Relaxed crystal structures

Co2As (P-62m), relaxed in r2SCAN:
{"group": "P-62m", "cell": {"a": 11.763, "c": 3.637}, "sites": [["Co", "3f", 0.2042, 0, 0], ["Co", "3f", 0.688, 0, 0], ["Co", "3g", 0.3728, 0, 0.5], ["Co", "3g", 0.8732, 0, 0.5], ["Co", "6j", 0.1767, 0.455, 0], ["Co", "6k", 0.1734, 0.6257, 0.5], ["As", "1a", 0, 0, 0], ["As", "2c", "1/3", "2/3", 0], ["As", "3f", 0.4935, 0, 0], ["As", "6k", 0.1589, 0.8223, 0.5]]}
